Relaxed structures: P4/mbm Hf3Ge2(100) on Fm-3m Au(110)

4 cells of Hf3Ge2(100) on 9 of Au(110), with [010] along [1-11]; the film is strained by +2.5% and +0.5% in the plane and −0.8% along its normal. The learned potential PET-MAD placed the film on the substrate, for up to three pairs of terminations. DFT then relaxed up to 6 Å on each side of the interface, with the rest of the substrate held and the rest of the film rigid, and the same atoms of each slab alone.

The interface (72 Au, 32 Ge and 48 Hf atoms), relaxed in r2SCAN+rVV10:
152
Lattice="-5.8147 4.1116 0 -8.722 -12.3348 0 0 0 38.4" pbc="T T F"
Au -10.17 -10.283 6.904
Au -13.077 -6.171 6.904
Au -10.17 -6.171 6.904
Au -7.262 -6.171 6.904
Au -10.17 -2.059 6.904
Au -7.262 -2.059 6.904
Au -4.355 -2.059 6.904
Au -7.262 2.052 6.904
Au -4.355 2.052 6.904
Au -11.625 -8.227 8.163
Au -8.717 -8.227 8.163
Au -11.625 -4.115 8.163
Au -8.717 -4.115 8.163
Au -5.81 -4.115 8.163
Au -8.717 -0.004 8.163
Au -5.81 -0.004 8.163
Au -2.903 -0.004 8.163
Au -5.81 4.108 8.163
Au -10.172 -10.28 9.747
Au -13.079 -6.169 9.747
Au -10.172 -6.169 9.747
Au -7.264 -6.169 9.747
Au -10.172 -2.057 9.747
Au -7.264 -2.057 9.747
Au -4.357 -2.057 9.747
Au -7.264 2.054 9.747
Au -4.357 2.054 9.747
Au -11.628 -8.223 11.161
Au -8.72 -8.223 11.161
Au -11.628 -4.111 11.161
Au -8.72 -4.111 11.161
Au -5.813 -4.111 11.161
Au -8.72 0.001 11.161
Au -5.813 0.001 11.161
Au -2.906 0.001 11.161
Au -5.813 4.112 11.161
Au -7.213 2.045 12.518
Au -7.359 -10.184 12.623
Au -10.119 -6.237 12.623
Au -7.241 -6.23 12.581
Au -7.276 -2.105 12.63
Au -4.345 -2.103 12.615
Au -10.244 -10.084 12.672
Au -10.167 -2.108 12.692
Au -4.407 2.151 12.768
Au -2.908 -0.005 13.911
Au -11.59 -4.263 14.029
Au -8.695 -4.2 14.033
Au -11.784 -7.993 14.062
Au -5.731 -4.17 14.055
Au -8.678 -0.145 14.068
Au -5.784 -0.116 14.05
Au -8.878 -11.973 14.152
Au -8.474 -8.709 14.884
Au -7.166 2.053 15.212
Au -6.974 -6.22 15.337
Au -10.764 -10.118 15.526
Au -9.871 -6.269 15.523
Au -4.351 -2.309 15.535
Au -7.371 -2.367 15.584
Au -4.723 2.989 16.055
Au -12.557 -6.467 16.301
Au -10.226 -3.346 16.332
Au -4.154 0.404 16.328
Au -8.161 0.042 16.877
Au -5.033 -4.815 17.183
Au -9.231 -11.275 17.447
Au -7.04 -7.998 17.379
Au -10.043 -8.177 17.541
Au -7.987 -4.89 17.541
Au -2.459 -1.315 17.553
Au -5.853 -1.527 17.77
Hf -5.972 1.294 18.139
Hf -10.681 -5.42 18.205
Hf -8.555 -2.264 18.247
Hf -12.72 -8.371 18.405
Ge -8.45 -6.83 19.341
Ge -6.282 -3.715 19.308
Ge -10.677 -9.964 19.367
Hf -3.551 -3.291 19.438
Ge -4.064 -0.463 19.378
Hf -7.906 -9.589 19.515
Hf -5.701 -6.48 19.456
Hf -1.235 -0.265 19.803
Hf -8.578 -4.412 20.625
Hf -10.698 -7.504 20.693
Hf -6.367 -1.343 20.685
Hf -4.208 1.831 20.737
Ge -9.225 -1.605 20.834
Ge -11.396 -4.74 20.869
Ge -7.049 1.383 20.875
Ge -13.494 -7.758 21.006
Hf -9.824 -10.34 21.917
Hf -7.696 -7.343 21.867
Hf -5.512 -4.221 21.853
Hf -3.39 -1.236 21.886
Ge -12.01 -8.883 22.824
Ge -9.833 -5.796 22.773
Ge -7.672 -2.728 22.759
Ge -5.482 0.362 22.786
Hf -10.512 -3.02 23.02
Hf -8.33 0.036 23.044
Hf -12.655 -6.089 23.084
Hf -6.148 3.132 23.066
Hf -9.763 -8.169 24.181
Hf -7.582 -5.086 24.181
Hf -5.402 -2.002 24.181
Hf -3.221 1.082 24.181
Ge -9.108 -10.95 24.48
Ge -6.927 -7.866 24.48
Ge -4.747 -4.782 24.48
Ge -2.566 -1.699 24.48
Hf -12.772 -8.358 25.394
Hf -10.591 -5.275 25.394
Hf -8.411 -2.191 25.394
Hf -6.23 0.893 25.394
Ge -10.62 -9.876 26.307
Ge -8.44 -6.792 26.307
Ge -6.259 -3.709 26.307
Ge -4.078 -0.625 26.307
Hf -7.781 -9.573 26.603
Hf -5.601 -6.489 26.603
Hf -3.42 -3.405 26.603
Hf -1.24 -0.322 26.603
Hf -10.694 -7.514 27.74
Hf -8.513 -4.431 27.74
Hf -6.333 -1.347 27.74
Hf -4.152 1.737 27.74
Ge -13.521 -7.828 28.008
Ge -11.34 -4.745 28.008
Ge -9.16 -1.661 28.008
Ge -6.979 1.423 28.008
Hf -9.868 -10.411 28.851
Hf -7.688 -7.328 28.851
Hf -5.507 -4.244 28.851
Hf -3.326 -1.16 28.851
Ge -12.032 -8.883 29.927
Ge -9.852 -5.799 29.927
Ge -7.671 -2.715 29.927
Ge -5.491 0.368 29.927
Hf -12.732 -6.073 30.105
Hf -10.551 -2.99 30.105
Hf -8.371 0.094 30.105
Hf -6.19 3.178 30.105
Hf -9.61 -8.284 31.029
Hf -7.429 -5.201 31.029
Hf -5.249 -2.117 31.029
Hf -3.068 0.967 31.029
Ge -9.177 -10.901 31.481
Ge -6.996 -7.818 31.481
Ge -4.816 -4.734 31.481
Ge -2.635 -1.65 31.481

The strained slab of P4/mbm Hf3Ge2(100) alone (32 Ge and 48 Hf atoms), relaxed in r2SCAN+rVV10:
80
Lattice="-5.8147 4.1116 0 -8.722 -12.3348 0 0 0 26.88" pbc="T T F"
Hf -12.753 -8.28 6.924
Hf -10.644 -5.294 6.924
Hf -8.399 -2.123 6.924
Hf -6.279 0.871 6.923
Ge -10.622 -9.868 7.666
Ge -8.439 -6.78 7.666
Ge -6.26 -3.699 7.665
Ge -4.076 -0.612 7.665
Hf -7.839 -9.518 8.021
Hf -5.651 -6.439 8.02
Hf -3.478 -3.353 8.021
Hf -1.288 -0.273 8.021
Hf -10.701 -7.493 9.122
Hf -8.529 -4.406 9.102
Hf -6.341 -1.326 9.12
Hf -4.166 1.762 9.102
Ge -13.547 -7.792 9.409
Ge -11.37 -4.711 9.409
Ge -9.187 -1.626 9.41
Ge -7.008 1.455 9.408
Hf -9.87 -10.397 10.318
Hf -7.686 -7.308 10.319
Hf -5.509 -4.229 10.317
Hf -3.325 -1.142 10.317
Ge -12.016 -8.88 11.249
Ge -9.833 -5.791 11.249
Ge -7.655 -2.711 11.249
Ge -5.471 0.377 11.249
Hf -12.681 -6.094 11.529
Hf -10.503 -3.009 11.525
Hf -8.32 0.073 11.529
Hf -6.142 3.158 11.524
Hf -9.773 -8.148 12.642
Hf -7.592 -5.064 12.642
Hf -5.412 -1.98 12.642
Hf -3.231 1.104 12.642
Ge -9.117 -10.928 12.941
Ge -6.937 -7.844 12.941
Ge -4.756 -4.76 12.941
Ge -2.576 -1.677 12.941
Hf -12.782 -8.336 13.855
Hf -10.601 -5.253 13.855
Hf -8.421 -2.169 13.855
Hf -6.24 0.915 13.855
Ge -10.63 -9.854 14.768
Ge -8.449 -6.771 14.768
Ge -6.269 -3.687 14.768
Ge -4.088 -0.603 14.768
Hf -7.791 -9.551 15.064
Hf -5.61 -6.467 15.064
Hf -3.43 -3.384 15.064
Hf -1.249 -0.3 15.064
Hf -10.703 -7.492 16.201
Hf -8.523 -4.409 16.201
Hf -6.342 -1.325 16.201
Hf -4.162 1.759 16.201
Ge -13.53 -7.806 16.47
Ge -11.35 -4.723 16.47
Ge -9.169 -1.639 16.47
Ge -6.989 1.445 16.47
Hf -9.878 -10.389 17.312
Hf -7.697 -7.306 17.312
Hf -5.517 -4.222 17.312
Hf -3.336 -1.138 17.312
Ge -12.042 -8.861 18.388
Ge -9.862 -5.777 18.388
Ge -7.681 -2.693 18.388
Ge -5.501 0.39 18.388
Hf -12.741 -6.052 18.566
Hf -10.561 -2.968 18.566
Hf -8.38 0.116 18.566
Hf -6.2 3.2 18.566
Hf -9.62 -8.262 19.49
Hf -7.439 -5.179 19.49
Hf -5.258 -2.095 19.49
Hf -3.078 0.989 19.49
Ge -9.186 -10.879 19.942
Ge -7.006 -7.796 19.942
Ge -4.825 -4.712 19.942
Ge -2.645 -1.628 19.942

The interface (72 Au, 32 Ge and 48 Hf atoms), relaxed in r2SCAN+rVV10:
152
Lattice="-5.8147 4.1116 0 -8.722 -12.3348 0 0 0 38.4" pbc="T T F"
Au -10.17 -10.283 6.887
Au -13.077 -6.171 6.887
Au -10.17 -6.171 6.887
Au -7.262 -6.171 6.887
Au -10.17 -2.059 6.887
Au -7.262 -2.059 6.887
Au -4.355 -2.059 6.887
Au -7.262 2.052 6.887
Au -4.355 2.052 6.887
Au -11.625 -8.227 8.146
Au -8.717 -8.227 8.146
Au -11.625 -4.115 8.146
Au -8.717 -4.115 8.146
Au -5.81 -4.115 8.146
Au -8.717 -0.004 8.146
Au -5.81 -0.004 8.146
Au -2.903 -0.004 8.146
Au -5.81 4.108 8.146
Au -10.172 -10.28 9.729
Au -13.079 -6.169 9.729
Au -10.172 -6.169 9.729
Au -7.264 -6.169 9.729
Au -10.172 -2.057 9.729
Au -7.264 -2.057 9.729
Au -4.357 -2.057 9.729
Au -7.264 2.054 9.729
Au -4.357 2.054 9.729
Au -11.628 -8.223 11.144
Au -8.72 -8.223 11.144
Au -11.628 -4.111 11.144
Au -8.72 -4.111 11.144
Au -5.813 -4.111 11.144
Au -8.72 0.001 11.144
Au -5.813 0.001 11.144
Au -2.906 0.001 11.144
Au -5.813 4.112 11.144
Au -4.301 -2.075 12.526
Au -7.229 2.094 12.478
Au -7.299 -6.205 12.561
Au -4.425 -6.204 12.598
Au -7.281 -2.114 12.618
Au -10.207 -10.185 12.685
Au -7.244 -10.214 12.665
Au -10.229 -6.185 12.686
Au -4.334 2.106 12.731
Au -5.798 -0.132 13.879
Au -5.728 -4.209 13.984
Au -8.866 -3.991 13.965
Au -8.703 -0.174 14.043
Au -8.699 -12.115 14.071
Au -8.709 -8.177 14.144
Au -11.666 -8.177 14.238
Au -2.83 0.091 14.179
Au -5.864 -8.29 14.28
Au -6.957 2.026 15.123
Au -7.491 -5.892 15.286
Au -4.339 -2.171 15.272
Au -10.093 -10.057 15.641
Au -10.199 -6.16 15.944
Au -12.993 -6.43 16.03
Au -7.102 -2.966 16.043
Au -4.753 0.479 16.323
Au -4.753 3.202 16.416
Au -9.81 -3.333 16.452
Au -7.501 -0.297 16.543
Au -4.658 -4.588 16.702
Au -6.873 -7.863 16.919
Au -2.608 -1.106 17.134
Au -9.738 -8.158 17.784
Au -7.573 -5.023 17.889
Au -5.341 -1.848 17.927
Au -2.791 1.669 17.887
Ge -7.469 -9.664 18.505
Ge -5.244 -6.454 18.483
Ge -3.041 -3.377 18.507
Ge -0.726 -0.18 18.485
Hf -10.516 -5.111 18.681
Hf -8.315 -2.007 18.698
Hf -6.13 1.212 18.714
Hf -12.545 -8.122 18.782
Hf -7.535 -7.206 19.85
Hf -5.355 -4.068 19.842
Hf -9.675 -10.198 19.949
Hf -3.118 -0.926 19.896
Ge -10.378 -7.373 20.235
Ge -8.293 -4.314 20.211
Ge -6.104 -1.17 20.219
Ge -3.904 1.854 20.234
Hf -10.389 -2.848 21.042
Hf -12.5 -5.885 21.08
Hf -8.191 0.288 21.058
Hf -5.996 3.351 21.078
Ge -8.841 -8.492 22.012
Ge -6.69 -5.418 21.96
Ge -4.515 -2.323 21.963
Ge -2.314 0.762 22.004
Hf -11.68 -8.804 22.277
Hf -9.501 -5.726 22.289
Hf -7.336 -2.647 22.254
Hf -5.148 0.446 22.284
Hf -8.785 -10.857 23.384
Hf -6.598 -7.771 23.378
Hf -4.439 -4.688 23.364
Hf -2.254 -1.608 23.374
Ge -11.774 -6.435 23.669
Ge -9.594 -3.351 23.669
Ge -7.413 -0.268 23.669
Ge -5.233 2.816 23.669
Hf -9.624 -7.955 24.583
Hf -7.443 -4.871 24.583
Hf -5.263 -1.788 24.583
Hf -3.082 1.296 24.583
Ge -7.472 -9.473 25.495
Ge -5.291 -6.389 25.495
Ge -3.111 -3.305 25.495
Ge -0.93 -0.222 25.495
Hf -12.628 -8.142 25.792
Hf -10.447 -5.058 25.792
Hf -8.267 -1.974 25.792
Hf -6.086 1.109 25.792
Hf -9.727 -10.193 26.873
Hf -7.546 -7.109 26.873
Hf -5.366 -4.026 26.873
Hf -3.185 -0.942 26.873
Ge -10.383 -7.418 27.179
Ge -8.202 -4.334 27.179
Ge -6.022 -1.25 27.179
Ge -3.841 1.834 27.179
Hf -12.534 -5.899 28.097
Hf -10.354 -2.815 28.097
Hf -8.173 0.269 28.097
Hf -5.993 3.353 28.097
Ge -8.86 -8.495 29
Ge -6.679 -5.411 29
Ge -4.499 -2.328 29
Ge -2.318 0.756 29
Hf -11.713 -8.79 29.321
Hf -9.533 -5.707 29.321
Hf -7.352 -2.623 29.321
Hf -5.172 0.461 29.321
Hf -8.785 -10.863 30.37
Hf -6.604 -7.779 30.37
Hf -4.424 -4.695 30.37
Hf -2.243 -1.611 30.37
Ge -11.828 -6.398 30.75
Ge -9.647 -3.315 30.75
Ge -7.467 -0.231 30.75
Ge -5.286 2.853 30.75
Hf -9.664 -7.932 31.496
Hf -7.484 -4.848 31.496
Hf -5.303 -1.764 31.496
Hf -3.123 1.319 31.496

The strained slab of P4/mbm Hf3Ge2(100) alone (32 Ge and 48 Hf atoms), relaxed in r2SCAN+rVV10:
80
Lattice="-5.8147 4.1116 0 -8.722 -12.3348 0 0 0 26.88" pbc="T T F"
Ge -7.45 -9.491 6.906
Ge -5.27 -6.407 6.906
Ge -3.09 -3.323 6.906
Ge -0.909 -0.239 6.906
Hf -12.848 -7.987 7.369
Hf -10.667 -4.903 7.369
Hf -8.487 -1.82 7.369
Hf -6.306 1.264 7.369
Hf -9.688 -10.222 8.294
Hf -7.507 -7.138 8.294
Hf -5.327 -4.054 8.294
Hf -3.146 -0.97 8.294
Ge -10.401 -7.405 8.47
Ge -8.22 -4.321 8.47
Ge -6.04 -1.237 8.47
Ge -3.859 1.847 8.47
Hf -12.54 -5.892 9.551
Hf -10.359 -2.808 9.551
Hf -8.178 0.276 9.551
Hf -5.998 3.36 9.551
Ge -8.879 -8.479 10.415
Ge -6.699 -5.396 10.415
Ge -4.518 -2.312 10.415
Ge -2.338 0.772 10.415
Hf -11.7 -8.798 10.659
Hf -9.52 -5.715 10.659
Hf -7.339 -2.631 10.659
Hf -5.159 0.453 10.659
Hf -8.805 -10.844 11.831
Hf -6.625 -7.761 11.831
Hf -4.444 -4.677 11.831
Hf -2.264 -1.593 11.831
Ge -11.771 -6.436 12.11
Ge -9.59 -3.352 12.11
Ge -7.41 -0.269 12.11
Ge -5.229 2.815 12.11
Hf -9.62 -7.956 13.024
Hf -7.439 -4.873 13.024
Hf -5.259 -1.789 13.024
Hf -3.079 1.295 13.024
Ge -7.468 -9.474 13.936
Ge -5.288 -6.39 13.936
Ge -3.107 -3.307 13.936
Ge -0.926 -0.223 13.936
Hf -12.624 -8.143 14.233
Hf -10.444 -5.059 14.233
Hf -8.263 -1.976 14.233
Hf -6.083 1.108 14.233
Hf -9.723 -10.194 15.314
Hf -7.543 -7.111 15.314
Hf -5.362 -4.027 15.314
Hf -3.182 -0.943 15.314
Ge -10.379 -7.419 15.62
Ge -8.199 -4.335 15.62
Ge -6.018 -1.251 15.62
Ge -3.838 1.832 15.62
Hf -12.531 -5.9 16.538
Hf -10.35 -2.816 16.538
Hf -8.17 0.268 16.538
Hf -5.989 3.351 16.538
Ge -8.856 -8.496 17.441
Ge -6.676 -5.412 17.441
Ge -4.495 -2.329 17.441
Ge -2.314 0.755 17.441
Hf -11.71 -8.792 17.762
Hf -9.529 -5.708 17.762
Hf -7.349 -2.624 17.762
Hf -5.168 0.459 17.762
Hf -8.781 -10.864 18.811
Hf -6.601 -7.78 18.811
Hf -4.42 -4.697 18.811
Hf -2.24 -1.613 18.811
Ge -11.824 -6.4 19.191
Ge -9.643 -3.316 19.191
Ge -7.463 -0.232 19.191
Ge -5.282 2.851 19.191
Hf -9.661 -7.933 19.937
Hf -7.48 -4.849 19.937
Hf -5.3 -1.765 19.937
Hf -3.119 1.318 19.937
